Relaxed structures from a DFT study of interstitial B at the metastable form of the coincidence interface of Al-terminated θ-CuAl2(001) with Ta-terminated WC-type TaN(0001)

They can include metastable forms and reference structures, such as a clean host or a free molecule. Learned potentials proposed many of the starting structures, and made any amorphous part.

A slab (Al62BCu31N45Ta60), relaxed in r2SCAN with the first 48 atoms held:
199
Lattice="6.0007 6.0007 0 -12.0015 6.0007 0 0 0 35.87" pbc="T T F"
N 1.967 2.003 13.746
N -9.244 5.205 13.701
N -1.64 5.608 13.749
N 5.959 5.995 13.748
N -4.458 6.418 13.737
N -7.236 7.208 13.728
N -5.248 9.198 13.729
N -0.849 2.811 13.8
N -3.647 3.6 13.75
N 3.955 4.006 13.758
N -6.449 4.395 13.77
N 1.171 4.793 13.791
N 3.167 6.791 13.792
N 0.359 7.603 13.777
N -2.434 8.411 13.771
Ta -2.058 4.021 15.233
Ta -4.83 4.807 15.187
Ta -7.667 5.622 15.172
Ta -0.032 5.969 15.22
Ta -10.415 6.375 15.155
Ta -2.847 6.792 15.186
Ta 1.994 7.993 15.224
Ta -8.406 8.381 15.191
Ta -3.663 9.628 15.174
Ta -6.42 10.367 15.196
Ta -1.217 1.165 15.271
Ta 0.796 3.179 15.269
Ta 2.786 5.175 15.32
Ta -5.641 7.603 15.251
Ta -0.816 8.777 15.311
Cu -6.507 4.689 17.241
Cu -2.725 8.471 17.238
Cu -9.609 7.434 17.337
Cu -5.468 11.582 17.341
Cu -2.266 2.542 17.418
Cu -0.575 4.23 17.422
Al -4.4 3.554 17.631
Al -8.997 4.958 17.6
Al -4.42 6.395 17.588
Al -1.588 6.365 17.612
Al 1.157 6.792 17.597
Al -7.696 9.639 17.56
Al -7.13 7.01 17.697
Al -5.054 9.099 17.7
Al 0.059 1.906 17.804
Al 1.781 4.058 17.799
Al 3.898 6.176 17.794
Al -0.806 8.773 18.719
Ta -1.244 1.205 6.514
Ta 0.756 3.206 6.514
Ta -2.041 4.003 6.514
Ta -4.841 4.802 6.507
Ta 2.757 5.206 6.514
Ta -7.642 5.603 6.5
Ta -0.041 6.003 6.515
Ta -10.445 6.406 6.503
Ta -2.84 6.802 6.507
Ta -5.642 7.604 6.5
Ta 1.959 8.003 6.515
Ta -8.445 8.406 6.504
Ta -0.84 8.802 6.508
Ta -3.642 9.604 6.5
Ta -6.445 10.406 6.504
N 1.955 2.007 7.98
N -0.843 2.805 7.99
N -3.642 3.602 7.987
N 3.955 4.007 7.981
N -6.442 4.402 7.979
N 1.157 4.805 7.99
N -9.245 5.205 7.973
N -1.641 5.603 7.987
N 5.955 6.007 7.98
N -4.442 6.403 7.978
N 3.157 6.805 7.99
N -7.245 7.206 7.973
N 0.358 7.604 7.988
N -2.441 8.404 7.979
N -5.245 9.206 7.973
Ta -1.239 1.199 9.416
Ta 0.762 3.2 9.416
Ta -2.037 3.998 9.415
Ta -4.837 4.797 9.405
Ta 2.762 5.2 9.417
Ta -7.637 5.598 9.396
Ta -0.036 5.998 9.416
Ta -10.44 6.4 9.399
Ta -2.836 6.798 9.405
Ta -5.637 7.599 9.397
Ta 1.964 7.998 9.416
Ta -8.439 8.401 9.401
Ta -0.836 8.798 9.409
Ta -3.637 9.599 9.396
Ta -6.439 10.401 9.402
N -9.241 5.202 10.846
N 1.957 2.007 10.859
N -0.841 2.802 10.879
N -3.64 3.599 10.87
N 3.957 4.005 10.863
N -6.441 4.398 10.861
N 1.161 4.802 10.88
N -1.638 5.602 10.87
N 5.956 6.005 10.86
N -4.441 6.402 10.858
N 3.16 6.801 10.881
N -7.241 7.203 10.851
N 0.36 7.602 10.875
N -2.436 8.402 10.861
N -5.242 9.202 10.851
Ta -1.239 1.201 12.338
Ta 0.761 3.2 12.336
Ta -2.037 3.998 12.325
Ta -4.84 4.798 12.311
Ta 2.763 5.2 12.34
Ta -7.637 5.597 12.295
Ta -0.035 6 12.329
Ta -10.441 6.402 12.293
Ta -2.836 6.801 12.311
Ta -5.639 7.6 12.303
Ta 1.962 7.997 12.33
Ta -8.439 8.402 12.305
Ta -0.837 8.799 12.333
Ta -3.636 9.598 12.295
Ta -6.441 10.401 12.306
Cu -3.442 1.9 19.345
Cu -8.849 8.353 19.325
Cu -6.38 10.784 19.317
Cu -5.885 5.202 19.418
Cu 0.038 5.407 19.37
Cu -3.221 7.9 19.445
Al -1.913 3.865 19.831
Al -10.264 6.231 19.887
Al -1.157 1.067 20.369
Al 0.882 3.132 20.401
Al -8.316 4.258 20.588
Al -7.109 7.117 20.61
Al -5.168 9.039 20.628
Al -5.164 3.087 20.741
Al 3.758 4.211 20.721
Al -3.83 5.819 20.729
Al 1.917 6.047 20.758
Al -1.126 7.147 20.77
Cu -3.082 2.164 21.703
Cu -9.194 8.055 21.678
Cu -6.066 11.162 21.662
Cu -6.157 5.117 21.756
Cu -0.178 5.087 21.751
Cu -3.17 8.11 21.823
Al 0.814 1.169 22.889
Al -1.065 3.062 22.902
Al -8.229 6.061 22.937
Al 3.847 6.094 22.92
Al -5.192 7.136 22.934
Al -7.094 9.055 22.906
Al 1.868 4.135 22.959
Al -4.093 4.183 23.021
Al 0.778 7.175 23.008
Al -1.147 9.089 22.97
Al -4.094 10.166 22.969
Al -2.193 6.089 23.079
Cu -3.143 2.108 24.104
Cu -6.177 5.117 24.129
Cu -9.156 8.109 24.131
Cu -6.149 11.126 24.089
Cu -0.159 5.128 24.197
Cu -3.191 8.08 24.268
Al 3.768 4.2 25.141
Al -2.209 4.148 25.194
Al -10.138 6.086 25.243
Al -7.129 7.152 25.23
Al -5.23 9.101 25.243
Al -1.093 1.158 25.288
Al -5.252 3.028 25.275
Al 0.812 3.069 25.307
Al -8.287 4.155 25.278
Al 1.852 6.124 25.344
Al -4.175 6.003 25.355
Al -1.168 7.161 25.518
Cu -6.276 5.076 26.526
Cu -3.195 2.185 26.553
Cu -6.196 11.034 26.587
Cu -3.352 7.966 26.72
Cu -9.052 8.216 26.729
Cu -0.11 5.209 26.75
Al -1.092 3.022 27.494
Al -2.465 5.455 27.545
Al -8.423 5.935 27.459
Al -6.531 8.478 27.494
Al 0.861 1.033 27.593
Al -1.453 9.359 27.71
Cu 4.382 6.7 27.753
Al -4.743 3.491 27.894
Al 3.774 4.406 27.88
Al -4.246 10.09 27.864
Al 1.348 3.663 27.989
Al -4.913 6.199 28.092
Al 1.947 6.405 28.088
Al -0.467 7.073 28.565
B -4.768 8.194 28.629
Al -2.883 7.652 29.266

A slab (Al62BCu31N45Ta60), relaxed in r2SCAN with the first 48 atoms held:
199
Lattice="6.0007 6.0007 0 -12.0015 6.0007 0 0 0 35.87" pbc="T T F"
N 1.967 2.003 13.746
N -9.244 5.205 13.701
N -1.64 5.608 13.749
N 5.959 5.995 13.748
N -4.458 6.418 13.737
N -7.236 7.208 13.728
N -5.248 9.198 13.729
N -0.849 2.811 13.8
N -3.647 3.6 13.75
N 3.955 4.006 13.758
N -6.449 4.395 13.77
N 1.171 4.793 13.791
N 3.167 6.791 13.792
N 0.359 7.603 13.777
N -2.434 8.411 13.771
Ta -2.058 4.021 15.233
Ta -4.83 4.807 15.187
Ta -7.667 5.622 15.172
Ta -0.032 5.969 15.22
Ta -10.415 6.375 15.155
Ta -2.847 6.792 15.186
Ta 1.994 7.993 15.224
Ta -8.406 8.381 15.191
Ta -3.663 9.628 15.174
Ta -6.42 10.367 15.196
Ta -1.217 1.165 15.271
Ta 0.796 3.179 15.269
Ta 2.786 5.175 15.32
Ta -5.641 7.603 15.251
Ta -0.816 8.777 15.311
Cu -6.507 4.689 17.241
Cu -2.725 8.471 17.238
Cu -9.609 7.434 17.337
Cu -5.468 11.582 17.341
Cu -2.266 2.542 17.418
Cu -0.575 4.23 17.422
Al -4.4 3.554 17.631
Al -8.997 4.958 17.6
Al -4.42 6.395 17.588
Al -1.588 6.365 17.612
Al 1.157 6.792 17.597
Al -7.696 9.639 17.56
Al -7.13 7.01 17.697
Al -5.054 9.099 17.7
Al 0.059 1.906 17.804
Al 1.781 4.058 17.799
Al 3.898 6.176 17.794
Al -0.806 8.773 18.719
Ta -1.244 1.205 6.514
Ta 0.756 3.206 6.514
Ta -2.041 4.003 6.514
Ta -4.841 4.802 6.507
Ta 2.757 5.206 6.515
Ta -7.642 5.603 6.5
Ta -0.041 6.003 6.515
Ta -10.445 6.406 6.503
Ta -2.84 6.802 6.507
Ta -5.642 7.604 6.5
Ta 1.959 8.003 6.515
Ta -8.445 8.406 6.504
Ta -0.84 8.802 6.508
Ta -3.642 9.604 6.5
Ta -6.445 10.406 6.504
N 1.955 2.007 7.98
N -0.843 2.805 7.99
N -3.642 3.603 7.987
N 3.955 4.007 7.981
N -6.442 4.402 7.979
N 1.157 4.805 7.991
N -9.245 5.205 7.973
N -1.641 5.603 7.987
N 5.955 6.007 7.98
N -4.442 6.403 7.978
N 3.157 6.805 7.991
N -7.245 7.206 7.974
N 0.358 7.604 7.989
N -2.441 8.404 7.979
N -5.245 9.206 7.974
Ta -1.239 1.199 9.416
Ta 0.762 3.2 9.416
Ta -2.037 3.998 9.415
Ta -4.837 4.797 9.406
Ta 2.762 5.2 9.418
Ta -7.637 5.598 9.396
Ta -0.036 5.998 9.416
Ta -10.44 6.4 9.399
Ta -2.836 6.798 9.406
Ta -5.637 7.599 9.397
Ta 1.964 7.998 9.416
Ta -8.439 8.401 9.402
Ta -0.836 8.798 9.41
Ta -3.637 9.599 9.396
Ta -6.439 10.401 9.402
N -9.241 5.202 10.847
N 1.957 2.007 10.86
N -0.841 2.802 10.879
N -3.64 3.599 10.871
N 3.957 4.006 10.863
N -6.441 4.398 10.861
N 1.161 4.802 10.88
N -1.638 5.602 10.87
N 5.956 6.005 10.86
N -4.441 6.402 10.858
N 3.16 6.801 10.881
N -7.24 7.203 10.851
N 0.36 7.602 10.876
N -2.436 8.402 10.862
N -5.242 9.202 10.852
Ta -1.239 1.201 12.338
Ta 0.761 3.2 12.337
Ta -2.038 3.999 12.325
Ta -4.84 4.798 12.311
Ta 2.763 5.2 12.34
Ta -7.637 5.597 12.295
Ta -0.035 6 12.329
Ta -10.441 6.402 12.294
Ta -2.836 6.801 12.311
Ta -5.639 7.6 12.303
Ta 1.962 7.997 12.33
Ta -8.439 8.402 12.305
Ta -0.837 8.799 12.333
Ta -3.636 9.598 12.295
Ta -6.44 10.401 12.306
Cu 0.038 5.404 19.328
Cu -8.813 8.335 19.311
Cu -6.375 10.783 19.333
Cu -3.446 1.917 19.353
Cu -5.917 5.175 19.451
Cu -3.21 7.896 19.451
Al -1.899 3.843 19.848
Al -10.263 6.215 19.907
Al -1.16 1.044 20.401
Al 0.887 3.094 20.375
Al -8.29 4.268 20.62
Al -7.069 7.117 20.634
Al -5.139 9.049 20.648
Al 3.758 4.188 20.729
Al -3.881 5.848 20.741
Al 1.898 6.033 20.718
Al -1.117 7.122 20.748
Al -5.178 3.076 20.78
Cu -9.195 8 21.632
Cu -3.108 2.106 21.728
Cu -0.22 5.013 21.664
Cu -6.098 11.116 21.711
Cu -6.126 5.125 21.839
Cu -3.138 8.117 21.828
Al 0.809 1.126 22.874
Al -1.084 2.998 22.905
Al 1.863 4.092 22.871
Al 3.827 6.045 22.948
Al -7.099 9.056 22.928
Al -8.214 6.03 22.957
Al -2.214 6.008 22.999
Al -5.151 7.148 23.024
Al 0.797 7.138 22.963
Al -1.091 9.117 23.016
Al -4.094 10.168 23
Al -4.085 4.149 23.062
Cu -0.148 5.047 24.085
Cu -9.176 8.111 24.067
Cu -3.111 2.076 24.163
Cu -3.098 8.118 24.231
Cu -6.147 11.11 24.182
Cu -6.109 5.139 24.314
Al 1.896 6.069 25.239
Al -1.018 7.044 25.2
Al -7.178 7.24 25.152
Al -5.199 3.043 25.303
Al 0.8 3.038 25.302
Al -2.169 4.113 25.306
Al 3.84 4.121 25.253
Al -10.164 6.131 25.259
Al -5.13 9.056 25.32
Al -1.092 1.136 25.402
Al -8.186 4.266 25.386
Al -3.996 6.117 25.457
B 2.133 4.4 26.59
Cu -2.747 8.139 26.621
Cu -3.319 2.095 26.697
Cu 0.024 5.035 26.694
Cu -6.143 5.678 26.844
Cu -9.227 8.325 26.753
Cu -6.134 10.902 26.755
Al -8.565 6.114 27.472
Al -6.648 8.328 27.502
Al 0.757 1.05 27.614
Al -4.214 4.235 27.608
Al 0.001 7.619 27.602
Al -1.272 3.065 27.666
Al -2.084 5.83 27.698
Cu 4.36 6.619 27.837
Al -4.04 9.889 27.816
Al -7.264 3.897 28.063
Al 3.803 4.27 28.205
Al 1.999 6.092 28.165
Al -4.471 7.007 28.151
Al 1.255 3.571 28.518
Al -2.351 7.962 29.342
